Relaxed point defects in TiO2 (Pbca)

Each is one defect in a periodic cell, named by the atoms that it adds and removes. Nearby atoms may have rearranged, and its site needn't be the most stable one. Unless it was free, the lattice is the bulk crystal's, which may come from another functional.

Fe in place of one Ti atom (FeO128Ti63, atomic moments summing to 3.9 μB), relaxed in r2SCAN:
192
Lattice="10.2685 -9.1892 0 10.2685 9.1892 0 0 -9.1892 10.9085" pbc="T T T"
Ti 6.997 -3.415 0.523
Ti 12.128 -3.412 0.527
Ti 5.828 1.189 0.536
Ti 10.972 1.186 0.529
Ti 16.112 1.189 0.526
Ti 6.996 5.782 0.527
Ti 12.131 5.779 0.533
Fe 10.938 -8.035 0.565
O 7.52 -7.067 0.613
O 12.549 -7.118 0.581
O 5.316 -2.471 0.608
O 10.45 -2.475 0.601
O 15.58 -2.482 0.599
O 7.51 2.122 0.603
O 12.654 2.118 0.601
O 10.451 6.727 0.607
O 9.401 -9.028 0.79
O 8.64 -4.497 0.814
O 13.76 -4.532 0.824
O 4.18 0.094 0.813
O 9.322 0.095 0.814
O 14.467 0.092 0.818
O 8.642 4.689 0.812
O 13.779 4.687 0.814
O 11.904 -9.132 1.935
O 6.078 -4.505 1.913
O 11.21 -4.496 1.911
O 16.343 -4.504 1.907
O 6.75 0.097 1.916
O 11.893 0.094 1.909
O 17.063 0.09 1.887
O 11.206 4.688 1.908
O 10.111 -7.073 2.102
O 2.751 -2.494 2.132
O 7.88 -2.472 2.126
O 13.019 -2.478 2.121
O 18.151 -2.475 2.122
O 4.928 2.121 2.118
O 10.083 2.118 2.122
O 15.228 2.113 2.129
Ti 8.407 -7.976 2.211
Ti 13.513 -8.036 2.202
Ti 4.431 -3.408 2.198
Ti 9.555 -3.41 2.193
Ti 14.695 -3.415 2.193
Ti 8.403 1.184 2.197
Ti 13.542 1.185 2.196
Ti 9.56 5.779 2.198
Ti 16.099 -5.788 3.247
Ti 17.268 -1.183 3.25
O 10.441 -11.32 3.338
O 7.528 -6.711 3.33
O 12.655 -6.714 3.325
Ti 5.834 -5.775 3.258
Ti 10.989 -5.774 3.252
O 5.314 -2.123 3.337
O 10.448 -2.12 3.33
O 15.588 -2.116 3.32
Ti 1.855 -1.201 3.266
Ti 6.991 -1.186 3.258
Ti 12.127 -1.188 3.253
O 7.511 2.472 3.327
O 12.654 2.477 3.326
Ti 10.973 3.407 3.254
O 8.655 -9.28 3.529
O 4.195 -4.69 3.543
O 9.326 -4.694 3.538
O 14.46 -4.686 3.544
O 8.64 -0.095 3.542
O 13.776 -0.094 3.539
O 9.322 4.497 3.538
O 3.514 -0.096 3.552
O 6.079 -9.277 4.627
O 1.624 -4.691 4.638
O 6.763 -4.69 4.642
O 11.894 -4.686 4.639
O 17.022 -4.689 4.633
O 6.076 -0.097 4.645
O 11.208 -0.096 4.635
O 11.212 -9.291 4.65
O 10.088 -6.721 4.837
O 13.017 -2.118 4.849
O 18.147 -2.114 4.843
O 10.081 2.473 4.843
Ti 9.559 -10.373 4.926
O 4.952 -6.712 4.851
O 15.218 -6.716 4.85
Ti 3.272 -5.778 4.924
Ti 8.417 -5.776 4.93
Ti 13.542 -5.779 4.926
Ti 18.669 -5.779 4.921
O 2.755 -2.129 4.867
O 7.88 -2.122 4.856
Ti 4.425 -1.191 4.935
Ti 9.559 -1.186 4.923
Ti 14.698 -1.183 4.918
Ti 5.843 -8.003 5.979
Ti 10.974 -8.006 5.983
Ti 16.106 -8.005 5.985
O 2.383 -7.072 6.049
Ti 1.852 -3.418 5.994
Ti 6.99 -3.41 5.989
Ti 12.13 -3.403 5.985
Ti 17.259 -3.409 5.976
Ti 10.969 1.185 5.977
O 10.449 -11.659 6.055
O 7.521 -7.067 6.053
O 12.652 -7.069 6.056
O 17.785 -7.071 6.056
O 5.315 -2.479 6.067
O 10.449 -2.474 6.061
O 15.582 -2.471 6.053
O 9.321 -9.091 6.268
O 14.458 -9.097 6.275
O 3.506 -4.507 6.276
O 8.645 -4.501 6.275
O 13.775 -4.497 6.27
O 18.906 -4.499 6.262
O 9.323 0.09 6.269
O 14.462 0.098 6.261
O 11.198 -13.686 7.368
O 6.757 -9.09 7.365
O 11.891 -9.093 7.369
O 17.025 -9.098 7.369
O 6.07 -4.503 7.376
O 11.211 -4.497 7.368
O 16.341 -4.496 7.362
O 11.896 0.1 7.364
Ti 9.561 -12.595 7.647
O 7.878 -11.658 7.571
O 13.015 -11.668 7.586
Ti 3.273 -7.994 7.64
O 4.953 -7.067 7.575
O 10.084 -7.064 7.575
O 15.218 -7.068 7.579
Ti 9.562 -3.413 7.649
O 7.885 -2.478 7.585
O 13.017 -2.466 7.58
O 10.08 2.119 7.558
Ti 8.404 -7.999 7.653
Ti 13.541 -8.002 7.654
Ti 18.672 -8.001 7.65
Ti 4.421 -3.416 7.663
Ti 14.693 -3.404 7.652
Ti 10.948 -14.986 8.727
Ti 6.995 -10.373 8.708
Ti 12.126 -10.374 8.712
Ti 5.829 -5.781 8.719
Ti 10.973 -5.779 8.712
Ti 16.109 -5.772 8.711
Ti 6.995 -1.183 8.715
Ti 12.154 -1.16 8.721
O 5.316 -11.305 8.784
O 10.448 -11.305 8.785
O 15.586 -11.311 8.788
O 2.379 -6.714 8.775
O 7.512 -6.712 8.786
O 12.649 -6.713 8.784
O 17.78 -6.716 8.782
O 10.457 -2.108 8.791
O 9.306 -13.864 8.988
O 3.519 -9.278 8.99
O 8.643 -9.28 8.995
O 13.777 -9.282 8.999
O 4.176 -4.696 9.007
O 9.324 -4.684 8.997
O 14.455 -4.685 8.995
O 8.646 -0.091 8.997
O 6.747 -13.869 10.089
O 11.885 -13.879 10.091
O 0.951 -9.265 10.097
O 6.075 -9.28 10.098
O 11.21 -9.282 10.095
O 16.345 -9.282 10.091
O 6.755 -4.685 10.094
O 11.892 -4.685 10.094
O 10.058 -15.892 10.268
O 7.882 -11.306 10.302
O 13.017 -11.311 10.307
O 4.926 -6.722 10.307
O 10.082 -6.713 10.304
O 15.219 -6.714 10.305
O 7.897 -2.102 10.319
O 13.022 -2.116 10.309
Ti 9.6 -1.198 10.333
Ti 8.421 -14.981 10.373
Ti 13.507 -14.993 10.377
Ti 4.436 -10.378 10.384
Ti 9.56 -10.374 10.378
Ti 14.694 -10.374 10.379
Ti 8.403 -5.781 10.38
Ti 13.54 -5.778 10.377

Fe in place of one Ti atom (FeO128Ti63, charge -1, atomic moments summing to 4.9 μB), loosely relaxed in r2SCAN:
192
Lattice="10.2685 -9.1892 0 10.2685 9.1892 0 0 -9.1892 10.9085" pbc="T T T"
Fe 10.976 -7.981 0.542
Ti 6.993 -3.415 0.528
Ti 12.13 -3.411 0.534
Ti 5.84 1.185 0.53
Ti 10.972 1.184 0.532
Ti 16.105 1.185 0.534
Ti 6.999 5.788 0.524
Ti 12.129 5.78 0.533
O 7.507 -7.067 0.609
O 12.701 -7.056 0.618
O 5.314 -2.477 0.606
O 10.449 -2.472 0.605
O 15.586 -2.47 0.606
O 7.521 2.118 0.607
O 12.649 2.119 0.605
O 10.455 6.706 0.611
O 8.639 -4.499 0.819
O 13.778 -4.486 0.816
O 4.202 0.087 0.82
O 9.324 0.092 0.819
O 14.452 0.093 0.817
O 19.555 0.075 0.828
O 8.642 4.688 0.818
O 13.779 4.682 0.819
O 11.909 -9.104 1.921
O 6.077 -4.504 1.913
O 11.207 -4.498 1.914
O 16.343 -4.5 1.913
O 6.76 0.092 1.916
O 11.889 0.094 1.915
O 17.01 0.093 1.92
O 11.21 4.685 1.916
O 2.75 -2.485 2.128
O 7.88 -2.474 2.128
O 13.017 -2.472 2.13
O 18.15 -2.476 2.128
O 4.959 2.117 2.128
O 10.084 2.118 2.127
O 15.213 2.12 2.126
Ti 8.417 -8.012 2.185
Ti 13.532 -8.002 2.191
O 10.068 -7.055 2.154
Ti 4.427 -3.412 2.2
Ti 9.558 -3.412 2.199
Ti 14.695 -3.41 2.198
Ti 8.405 1.184 2.202
Ti 13.537 1.185 2.199
Ti 9.563 5.784 2.202
Ti 1.859 -1.173 3.249
O 10.441 -11.307 3.333
O 7.512 -6.713 3.334
O 12.651 -6.713 3.34
Ti 5.842 -5.783 3.257
Ti 10.969 -5.791 3.251
Ti 16.105 -5.781 3.255
O 5.314 -2.121 3.333
O 10.448 -2.117 3.33
O 15.58 -2.119 3.334
Ti 6.993 -1.187 3.26
Ti 12.126 -1.186 3.26
Ti 17.259 -1.184 3.259
O 7.518 2.475 3.331
O 12.65 2.475 3.331
Ti 10.971 3.41 3.26
O 4.19 -4.69 3.545
O 9.322 -4.682 3.549
O 14.459 -4.688 3.544
O 8.642 -0.094 3.546
O 13.775 -0.092 3.545
O 9.324 4.5 3.546
O 8.633 -9.285 3.551
O 3.511 -0.095 3.55
O 6.073 -9.283 4.644
O 11.205 -9.281 4.644
O 1.622 -4.689 4.642
O 6.753 -4.687 4.638
O 11.895 -4.687 4.647
O 17.025 -4.688 4.641
O 6.075 -0.094 4.642
O 11.207 -0.094 4.64
Ti 9.556 -10.374 4.924
O 4.949 -6.716 4.853
O 10.085 -6.709 4.867
O 15.218 -6.714 4.854
Ti 3.272 -5.777 4.927
Ti 8.403 -5.779 4.923
Ti 13.535 -5.777 4.927
Ti 18.673 -5.779 4.927
O 2.749 -2.123 4.864
O 7.882 -2.119 4.853
O 13.014 -2.118 4.853
O 18.146 -2.121 4.856
Ti 4.418 -1.187 4.927
Ti 9.562 -1.187 4.928
Ti 14.693 -1.186 4.928
O 10.082 2.475 4.852
Ti 5.837 -8.003 5.987
Ti 10.971 -8.005 5.988
Ti 16.106 -8.005 5.985
Ti 1.855 -3.411 5.99
Ti 6.991 -3.41 5.984
Ti 12.133 -3.412 5.993
Ti 17.257 -3.412 5.988
Ti 10.975 1.185 5.989
O 10.449 -11.661 6.056
O 2.384 -7.068 6.055
O 7.517 -7.071 6.06
O 12.651 -7.071 6.063
O 17.785 -7.07 6.056
O 5.315 -2.477 6.059
O 10.447 -2.479 6.056
O 15.579 -2.473 6.06
O 9.323 -9.096 6.274
O 14.457 -9.096 6.274
O 3.506 -4.503 6.273
O 8.636 -4.504 6.269
O 13.781 -4.504 6.273
O 18.908 -4.502 6.272
O 9.323 0.091 6.272
O 14.458 0.093 6.271
O 11.201 -13.687 7.371
O 6.756 -9.096 7.369
O 11.892 -9.096 7.37
O 17.022 -9.097 7.367
O 6.077 -4.502 7.365
O 11.206 -4.508 7.367
O 16.342 -4.501 7.368
O 11.9 0.097 7.357
O 7.88 -11.663 7.578
O 13.015 -11.666 7.585
O 4.952 -7.069 7.579
O 10.084 -7.074 7.587
O 15.218 -7.07 7.582
O 7.878 -2.476 7.577
O 13.016 -2.486 7.579
O 10.081 2.118 7.57
Ti 9.564 -12.599 7.651
Ti 3.27 -8.005 7.657
Ti 8.404 -8.004 7.655
Ti 13.541 -8.003 7.655
Ti 18.672 -8.003 7.654
Ti 4.428 -3.414 7.659
Ti 9.558 -3.411 7.657
Ti 14.68 -3.402 7.657
Ti 10.962 -14.978 8.734
Ti 6.996 -10.377 8.713
Ti 12.129 -10.375 8.714
Ti 5.835 -5.779 8.712
Ti 10.971 -5.781 8.714
Ti 16.107 -5.773 8.714
Ti 6.995 -1.188 8.714
Ti 12.1 -1.164 8.743
O 5.318 -11.308 8.786
O 10.449 -11.305 8.787
O 15.58 -11.308 8.787
O 2.381 -6.715 8.786
O 7.517 -6.716 8.787
O 12.65 -6.716 8.788
O 17.782 -6.713 8.784
O 10.441 -2.139 8.776
O 9.311 -13.864 8.993
O 3.513 -9.28 8.999
O 8.643 -9.283 9
O 13.777 -9.282 8.999
O 4.198 -4.689 8.996
O 9.322 -4.695 8.999
O 14.454 -4.688 9.001
O 8.635 -0.094 8.994
O 6.749 -13.871 10.092
O 11.892 -13.874 10.097
O 6.081 -9.283 10.095
O 11.21 -9.282 10.096
O 16.342 -9.281 10.096
O 6.759 -4.688 10.094
O 11.891 -4.691 10.095
O 11.199 -0.126 10.066
O 10.066 -15.884 10.279
O 7.884 -11.309 10.307
O 13.016 -11.305 10.308
O 4.961 -6.716 10.305
O 10.083 -6.716 10.311
O 15.216 -6.715 10.307
O 7.876 -2.123 10.3
O 13.023 -2.127 10.309
Ti 8.418 -14.98 10.38
Ti 13.529 -14.993 10.4
Ti 4.427 -10.375 10.379
Ti 9.561 -10.376 10.383
Ti 14.695 -10.373 10.382
Ti 8.404 -5.779 10.383
Ti 13.54 -5.779 10.382
Ti 9.571 -1.159 10.398

Fe in place of one Ti atom (FeO128Ti63, charge +1, atomic moments summing to 2.9 μB), relaxed in r2SCAN:
192
Lattice="10.2685 -9.1892 0 10.2685 9.1892 0 0 -9.1892 10.9085" pbc="T T T"
Ti 6.999 -3.412 0.531
Ti 12.125 -3.411 0.525
Ti 5.835 1.192 0.529
Ti 10.974 1.188 0.526
Ti 16.108 1.185 0.529
Ti 6.988 5.776 0.536
Ti 12.123 5.784 0.528
Fe 10.923 -8.026 0.564
O 7.531 -7.075 0.613
O 12.537 -7.106 0.581
O 5.319 -2.473 0.604
O 10.449 -2.474 0.605
O 15.578 -2.48 0.6
O 7.513 2.126 0.601
O 12.657 2.121 0.602
O 10.445 6.739 0.608
O 9.394 -9.028 0.802
O 8.646 -4.506 0.822
O 13.763 -4.527 0.825
O 4.174 0.107 0.804
O 9.324 0.098 0.814
O 14.468 0.094 0.819
O 8.641 4.691 0.813
O 13.771 4.697 0.815
O 11.84 -9.078 1.858
O 6.071 -4.496 1.915
O 11.213 -4.492 1.913
O 16.342 -4.501 1.911
O 6.75 0.102 1.911
O 11.895 0.098 1.911
O 17.071 0.094 1.894
O 11.205 4.693 1.906
O 10.133 -7.086 2.071
O 2.74 -2.466 2.118
O 7.879 -2.473 2.125
O 13.016 -2.475 2.119
O 18.149 -2.474 2.123
O 4.924 2.129 2.115
O 10.085 2.122 2.121
O 15.232 2.114 2.13
Ti 8.4 -7.983 2.229
Ti 13.517 -7.997 2.17
Ti 4.421 -3.403 2.197
Ti 9.561 -3.403 2.2
Ti 14.691 -3.41 2.197
Ti 8.405 1.189 2.196
Ti 13.544 1.188 2.2
Ti 9.555 5.776 2.197
Ti 1.832 -1.181 3.236
O 10.443 -11.313 3.335
O 7.532 -6.705 3.329
O 12.657 -6.702 3.318
Ti 5.835 -5.77 3.259
Ti 10.992 -5.767 3.252
Ti 16.104 -5.781 3.256
O 5.303 -2.111 3.325
O 10.448 -2.117 3.336
O 15.589 -2.115 3.323
Ti 6.987 -1.18 3.254
Ti 12.129 -1.182 3.254
Ti 17.271 -1.187 3.257
O 7.512 2.476 3.33
O 12.654 2.479 3.329
Ti 10.974 3.409 3.252
O 8.657 -9.279 3.54
O 4.192 -4.684 3.543
O 9.33 -4.693 3.537
O 14.461 -4.681 3.548
O 3.47 -0.088 3.508
O 8.636 -0.091 3.542
O 13.778 -0.094 3.542
O 9.323 4.5 3.542
O 6.081 -9.279 4.629
O 11.207 -9.285 4.634
O 1.622 -4.688 4.637
O 6.767 -4.684 4.643
O 11.891 -4.682 4.637
O 17.028 -4.688 4.64
O 6.059 -0.09 4.63
O 11.21 -0.091 4.639
O 10.086 -6.723 4.82
O 2.728 -2.113 4.832
Ti 9.563 -10.379 4.94
O 4.954 -6.708 4.851
O 15.219 -6.71 4.851
Ti 3.272 -5.776 4.925
Ti 8.419 -5.766 4.935
Ti 13.545 -5.775 4.929
Ti 18.674 -5.781 4.926
O 7.875 -2.112 4.855
O 13.019 -2.116 4.852
O 18.152 -2.117 4.85
Ti 4.411 -1.181 4.915
Ti 9.556 -1.179 4.925
Ti 14.701 -1.186 4.921
O 10.087 2.475 4.851
Ti 5.851 -8 5.976
Ti 10.974 -8.001 5.975
Ti 16.103 -8.005 5.98
Ti 1.856 -3.407 5.977
Ti 6.985 -3.399 5.986
Ti 12.124 -3.399 5.978
Ti 17.268 -3.411 5.984
Ti 10.972 1.186 5.981
O 10.442 -11.674 6.072
O 2.386 -7.069 6.058
O 7.526 -7.063 6.054
O 12.65 -7.064 6.053
O 17.785 -7.071 6.059
O 5.302 -2.468 6.051
O 10.45 -2.461 6.07
O 15.59 -2.476 6.057
O 9.327 -9.092 6.272
O 14.448 -9.091 6.258
O 3.505 -4.496 6.268
O 8.647 -4.487 6.277
O 13.769 -4.492 6.274
O 18.912 -4.509 6.279
O 9.324 0.097 6.27
O 14.467 0.098 6.264
O 11.217 -13.705 7.371
O 6.764 -9.092 7.362
O 11.887 -9.09 7.364
O 17.026 -9.096 7.365
O 6.068 -4.49 7.371
O 11.212 -4.481 7.371
O 16.347 -4.501 7.37
O 11.893 0.101 7.377
O 7.889 -11.675 7.588
O 13.012 -11.659 7.57
Ti 3.285 -7.999 7.633
O 4.959 -7.065 7.573
O 10.086 -7.055 7.566
O 15.22 -7.073 7.58
O 7.886 -2.469 7.587
O 13.021 -2.454 7.583
O 10.087 2.115 7.586
Ti 9.561 -12.62 7.672
Ti 8.408 -7.997 7.654
Ti 13.537 -8.002 7.651
Ti 18.673 -8 7.651
Ti 4.418 -3.404 7.654
Ti 9.565 -3.398 7.653
Ti 14.71 -3.413 7.654
Ti 10.997 -14.991 8.7
Ti 6.998 -10.373 8.707
Ti 12.121 -10.373 8.707
Ti 5.834 -5.773 8.714
Ti 10.975 -5.773 8.706
Ti 16.112 -5.788 8.712
Ti 6.99 -1.177 8.713
Ti 12.183 -1.176 8.701
O 5.317 -11.306 8.785
O 10.447 -11.321 8.79
O 15.584 -11.305 8.784
O 2.399 -6.718 8.78
O 7.517 -6.705 8.783
O 12.652 -6.707 8.782
O 17.792 -6.718 8.792
O 10.465 -2.069 8.813
O 9.353 -13.924 9.023
O 3.523 -9.281 8.989
O 8.644 -9.282 8.995
O 13.772 -9.284 8.995
O 4.176 -4.689 9.003
O 9.328 -4.67 8.998
O 14.469 -4.687 8.999
O 8.645 -0.083 9.006
O 6.774 -13.896 10.104
O 11.885 -13.889 10.094
O 6.077 -9.281 10.097
O 11.207 -9.284 10.092
O 16.342 -9.282 10.093
O 0.953 -9.189 10.149
O 6.756 -4.68 10.091
O 11.894 -4.679 10.091
O 7.88 -11.311 10.305
O 13.014 -11.314 10.301
O 4.933 -6.714 10.306
O 10.085 -6.709 10.298
O 15.222 -6.714 10.31
O 7.898 -2.098 10.325
O 13.011 -2.098 10.309
Ti 9.569 -1.199 10.346
O 10.117 -15.971 10.363
Ti 8.411 -14.984 10.4
Ti 13.524 -14.974 10.371
Ti 4.438 -10.374 10.386
Ti 9.558 -10.374 10.382
Ti 14.69 -10.375 10.378
Ti 8.407 -5.776 10.376
Ti 13.541 -5.776 10.379
